Relaxed structures: I4/mmm La2BiO2(101) on P21/m MoTe2(001)

3 cells of La2BiO2(101) on 4 of MoTe2(001), with [13-1] along [1-20]; the film is strained by +4.0% and −4.8% in the plane and +0.1% along its normal. The learned potential PET-MAD placed the film on the substrate, for up to three pairs of terminations. DFT then relaxed up to 6 Å on each side of the interface, with the rest of the substrate held and the rest of the film rigid, and the same atoms of each slab alone.

The interface (9 Bi, 18 La, 16 Mo, 18 O and 32 Te atoms), relaxed in r2SCAN+rVV10:
93
Lattice="6.9945 6.3308 0 -6.9945 6.3308 0 0 0 38.4" pbc="T T F"
Te -2.618 5.041 7.528
Te 0.879 5.041 7.528
Te 4.376 5.041 7.528
Te 0.879 11.372 7.528
Te -0.872 1.897 8.098
Te -4.369 8.228 8.098
Te -0.872 8.228 8.098
Te 2.625 8.228 8.098
Mo -4.368 4.376 9.479
Mo -0.871 4.376 9.479
Mo 2.627 4.376 9.479
Mo -0.871 10.707 9.479
Mo -6.121 6.663 9.678
Mo -2.623 6.663 9.678
Mo 0.874 6.663 9.678
Mo 4.371 6.663 9.678
Te -2.622 2.803 11.027
Te 0.876 2.803 11.027
Te -2.622 9.134 11.027
Te 0.875 9.134 11.027
Te -4.372 5.999 11.628
Te -0.874 5.999 11.628
Te 2.623 5.999 11.628
Te 6.12 5.999 11.628
Te -0.859 2.778 14.595
Te 2.632 2.775 14.648
Te -0.847 9.114 14.642
Te 2.623 9.103 14.665
Te -6.098 5.875 15.195
Te -2.598 5.917 15.226
Te 0.877 5.887 15.199
Te 4.369 5.887 15.222
Mo -2.564 3.432 16.568
Mo 0.843 3.41 16.588
Mo -2.588 9.74 16.592
Mo 0.862 9.752 16.627
Mo -0.821 1.109 16.712
Mo 2.562 7.443 16.776
Mo -4.387 7.463 16.773
Mo -0.807 7.456 16.775
Te 2.625 4.95 18.116
Te -4.346 5.005 18.108
Te -0.861 4.983 18.18
Te -0.868 11.318 18.183
Te 4.42 8.079 18.614
Te 0.841 1.745 18.709
Te -2.584 8.075 18.698
Te 0.877 8.107 18.765
O 2.418 5.983 21.392
O -4.559 8.056 21.363
O 2.419 10.128 21.398
La 3.347 3.874 21.499
La -3.648 5.905 21.516
La 3.386 8.056 21.735
La 0.68 1.726 22.862
La 0.64 5.949 22.887
La 0.635 10.158 22.886
O 1.723 3.843 23.102
O -5.281 5.936 23.105
O 1.666 8.055 23.199
Bi -1.975 3.855 24.037
Bi 5.018 5.929 24.033
Bi -2.005 8.045 23.996
O 1.292 1.726 25.089
O 1.295 5.936 25.108
O 1.291 10.171 25.107
La 2.385 3.833 25.408
La -4.612 5.944 25.409
La 2.387 8.056 25.458
La -0.421 1.73 26.755
La -0.421 5.95 26.755
La -0.421 10.171 26.755
O 0.666 3.829 26.999
O -6.328 5.939 26.999
O 0.666 8.05 26.999
Bi -3.007 3.835 28.225
Bi 3.988 5.945 28.225
Bi -3.007 8.055 28.225
O 0.193 1.725 29.006
O 0.193 5.945 29.006
O 0.193 10.166 29.006
La 1.337 3.835 29.3
La -5.658 5.945 29.3
La 1.337 8.056 29.3
La -1.061 1.725 30.939
La -1.061 5.945 30.939
La -1.061 10.166 30.939
O -0.147 3.833 31.03
O -0.147 8.053 31.03
O -0.147 12.274 31.03
Bi -3.767 3.833 31.138
Bi 3.227 5.944 31.138
Bi -3.767 8.054 31.138

The strained slab of I4/mmm La2BiO2(101) alone (9 Bi, 18 La and 18 O atoms), relaxed in r2SCAN+rVV10:
45
Lattice="6.9945 6.3308 0 -6.9945 6.3308 0 0 0 23.04" pbc="T T F"
O 2.534 5.921 6.577
O -4.461 8.032 6.577
O 2.534 10.142 6.577
La 3.498 3.812 6.98
La -3.496 5.922 6.98
La 3.498 8.032 6.98
La 0.837 1.701 8.283
La 0.837 5.922 8.283
La 0.837 10.142 8.283
O 1.911 3.812 8.498
O -5.084 5.922 8.498
O 1.91 8.032 8.497
Bi -1.806 3.812 9.183
Bi 5.188 5.922 9.182
Bi -1.806 8.032 9.183
O 1.488 1.702 10.457
O 1.488 5.922 10.457
O 1.488 10.143 10.457
La 2.585 3.812 10.866
La -4.41 5.922 10.866
La 2.585 8.033 10.866
La -0.296 1.709 12.071
La -0.296 5.929 12.071
La -0.296 10.15 12.071
O 0.791 3.808 12.315
O -6.203 5.919 12.315
O 0.791 8.029 12.315
Bi -2.882 3.814 13.541
Bi 4.113 5.925 13.541
Bi -2.882 8.035 13.541
O 0.317 1.704 14.322
O 0.317 5.925 14.322
O 0.317 10.145 14.322
La 1.461 3.815 14.616
La -5.533 5.925 14.616
La 1.461 8.035 14.616
La -0.936 1.704 16.255
O -0.022 3.812 16.347
La -0.937 5.925 16.255
O -0.022 8.033 16.347
La -0.936 10.145 16.255
O -0.022 12.253 16.347
Bi -3.643 3.813 16.454
Bi 3.352 5.923 16.454
Bi -3.643 8.033 16.454

The interface (9 Bi, 18 La, 16 Mo, 18 O and 32 Te atoms), relaxed in r2SCAN+rVV10:
93
Lattice="6.9945 6.3308 0 -6.9945 6.3308 0 0 0 38.4" pbc="T T F"
Te -0.874 3.628 7.554
Te 2.623 3.628 7.554
Te -0.874 9.959 7.554
Te 2.623 9.959 7.554
Te -6.12 6.771 8.127
Te -2.623 6.771 8.127
Te 0.874 6.771 8.127
Te 4.371 6.771 8.127
Mo -2.622 4.297 9.503
Mo 0.876 4.297 9.503
Mo 4.373 4.297 9.503
Mo 0.876 10.628 9.503
Mo -0.877 2.01 9.706
Mo -4.374 8.34 9.706
Mo -0.877 8.34 9.706
Mo 2.62 8.34 9.706
Te -4.378 5.863 11.053
Te -0.881 5.863 11.053
Te 2.616 5.863 11.053
Te 6.113 5.863 11.053
Te -2.623 2.672 11.656
Te 0.874 2.672 11.656
Te -2.623 9.003 11.656
Te 0.874 9.003 11.656
Te -2.601 6.326 14.598
Te -6.126 6.324 14.68
Te 0.881 6.318 14.66
Te 4.389 6.311 14.65
Te -0.88 3.223 15.199
Te 2.618 3.214 15.234
Te 2.648 9.527 15.226
Te -0.852 9.568 15.19
Mo -4.297 5.676 16.571
Mo -0.908 5.695 16.598
Mo 2.653 5.691 16.605
Mo 6.091 5.684 16.635
Mo -2.549 7.998 16.713
Mo 0.784 1.663 16.779
Mo 0.861 7.975 16.776
Mo 4.432 7.981 16.779
Te 0.868 4.149 18.124
Te 0.899 10.436 18.106
Te -2.612 4.123 18.189
Te 4.376 4.112 18.196
Te -4.329 7.37 18.603
Te -0.904 7.368 18.718
Te 2.66 7.365 18.704
Te -0.883 0.995 18.776
O 0.699 3.059 21.387
O 0.71 7.311 21.359
O 0.699 11.579 21.398
La 1.625 5.168 21.492
La 1.621 9.469 21.51
La -5.325 7.317 21.735
La -1.083 3.092 22.879
La -1.044 7.314 22.855
La -1.088 11.547 22.88
O -0.005 5.196 23.096
O -0.007 9.435 23.097
O -0.056 0.99 23.195
Bi 3.296 3.119 24.034
Bi -3.698 5.19 24.036
Bi 3.265 7.314 23.991
O -0.43 3.105 25.102
O -0.432 7.319 25.083
O -0.43 11.531 25.101
La 0.661 5.208 25.4
La 0.66 9.428 25.402
La 0.665 0.989 25.453
La -2.143 3.092 26.75
La 4.851 5.203 26.75
La -2.143 7.313 26.75
O -1.056 0.993 26.994
O -1.056 5.213 26.994
O -1.055 9.434 26.994
Bi 2.266 3.097 28.22
Bi -4.729 5.208 28.22
Bi 2.266 7.318 28.22
O -1.529 3.097 29
O 5.465 5.207 29
O -1.529 7.318 29
La -0.385 0.987 29.295
La -0.385 5.207 29.295
La -0.385 9.428 29.295
La -2.783 3.097 30.934
La 4.211 5.207 30.934
La -2.783 7.318 30.934
O -1.868 5.21 31.025
O 5.126 7.32 31.025
O -1.868 9.43 31.025
Bi 1.505 3.099 31.133
Bi -5.489 5.209 31.133
Bi 1.505 7.319 31.133

The interface (9 Bi, 18 La, 16 Mo, 18 O and 32 Te atoms), relaxed in r2SCAN+rVV10:
93
Lattice="6.9945 6.3308 0 -6.9945 6.3308 0 0 0 38.4" pbc="T T F"
Te -2.618 5.041 7.251
Te 0.879 5.041 7.251
Te 4.376 5.041 7.251
Te 0.879 11.372 7.251
Te -0.872 1.897 7.821
Te -4.369 8.228 7.821
Te -0.872 8.228 7.821
Te 2.625 8.228 7.821
Mo -4.368 4.376 9.202
Mo -0.871 4.376 9.202
Mo 2.627 4.376 9.202
Mo -0.871 10.707 9.202
Mo -6.121 6.663 9.402
Mo -2.623 6.663 9.402
Mo 0.874 6.663 9.402
Mo 4.371 6.663 9.402
Te -2.622 2.803 10.751
Te 0.876 2.803 10.751
Te -2.622 9.134 10.751
Te 0.875 9.134 10.751
Te -4.372 5.999 11.351
Te -0.874 5.999 11.351
Te 2.623 5.999 11.351
Te 6.12 5.999 11.351
Te -0.875 3.346 14.278
Te 2.637 3.35 14.265
Te -0.851 9.679 14.294
Te 2.629 9.692 14.285
Te -6.123 6.472 14.86
Te -2.604 6.489 14.868
Te 0.881 6.48 14.852
Te 4.38 6.476 14.861
Mo -2.619 4.014 16.234
Mo 0.886 3.988 16.216
Mo 4.378 3.995 16.231
Mo 0.897 10.333 16.253
Mo -0.871 1.704 16.41
Mo -4.392 8.031 16.386
Mo -0.827 8.039 16.417
Mo 2.621 8.034 16.405
Te 2.617 5.56 17.747
Te -4.358 5.587 17.794
Te -0.846 5.557 17.774
Te 6.138 5.567 17.778
Te -2.623 8.644 18.326
Te 4.379 8.69 18.332
Te 0.867 2.35 18.36
Te 0.899 8.68 18.381
La 3.044 4.685 21.066
Bi -0.74 4.82 21.152
Bi 6.142 6.167 21.248
La -3.589 6.722 21.243
O 2.408 2.461 21.311
O 2.546 6.911 21.425
O -4.264 4.56 21.491
La 3.733 8.852 21.649
Bi -0.975 9.294 21.562
La 1.092 2.51 23.13
La 1.106 6.851 23.167
O 2.238 4.66 23.321
La 1.319 10.976 23.273
O -4.619 6.797 23.398
O 2.37 8.861 23.547
Bi -1.448 4.657 24.341
Bi 5.561 6.704 24.366
Bi -1.433 8.999 24.572
O 1.843 2.55 25.429
La 2.923 4.669 25.542
O 1.864 6.783 25.469
O -5.031 4.677 25.565
La -3.989 6.812 25.645
La 3.033 8.862 25.735
La 0.167 2.566 27
La 0.167 6.787 27
La 0.167 11.007 27
O 1.271 4.671 27.373
O -5.724 6.781 27.373
O 1.271 8.892 27.373
Bi -2.483 4.672 28.695
Bi 4.511 6.782 28.695
Bi -2.483 8.893 28.695
O 0.829 2.562 29.334
O 0.829 6.782 29.334
O 0.829 11.003 29.334
La 1.913 4.672 29.568
La -5.081 6.782 29.568
La 1.913 8.892 29.568
La -0.748 2.568 30.858
La -0.748 6.788 30.858
La -0.748 11.008 30.858
O 0.227 0.448 31.257
O 0.227 4.668 31.257
O 0.227 8.889 31.257

The strained slab of I4/mmm La2BiO2(101) alone (9 Bi, 18 La and 18 O atoms), relaxed in r2SCAN+rVV10:
45
Lattice="6.9945 6.3308 0 -6.9945 6.3308 0 0 0 23.04" pbc="T T F"
Bi -0.619 4.681 6.623
La 3.216 4.681 6.603
O 2.583 2.455 6.693
Bi 6.208 6.348 6.689
O 2.583 6.907 6.693
Bi -0.786 9.345 6.689
O -4.16 4.681 6.795
La -3.274 6.8 6.903
La 3.72 8.893 6.903
La 1.14 2.488 8.469
La 1.139 6.874 8.469
La 1.357 11.012 8.565
O 2.325 4.681 8.685
O -4.55 6.804 8.809
O 2.445 8.89 8.809
Bi -1.397 4.682 9.643
Bi 5.577 6.705 9.642
Bi -1.417 8.989 9.643
O 1.899 2.562 10.756
O 1.899 6.801 10.756
O -4.999 4.681 10.857
La 2.987 4.681 10.895
La -3.92 6.817 11.024
La 3.074 8.877 11.024
La 0.182 2.575 12.27
La 0.182 6.795 12.27
La 0.182 11.015 12.27
O 1.286 4.679 12.642
O -5.709 6.79 12.642
O 1.285 8.9 12.642
Bi -2.469 4.68 13.965
Bi 4.526 6.79 13.965
Bi -2.469 8.901 13.965
O 0.843 2.57 14.603
O 0.843 6.791 14.603
O 0.843 11.011 14.603
La 1.928 4.68 14.838
La -5.067 6.79 14.838
La 1.928 8.901 14.838
La -0.733 2.576 16.128
La -0.733 6.796 16.128
La -0.733 11.017 16.128
O 0.242 0.456 16.527
O 0.242 4.676 16.527
O 0.242 8.897 16.527
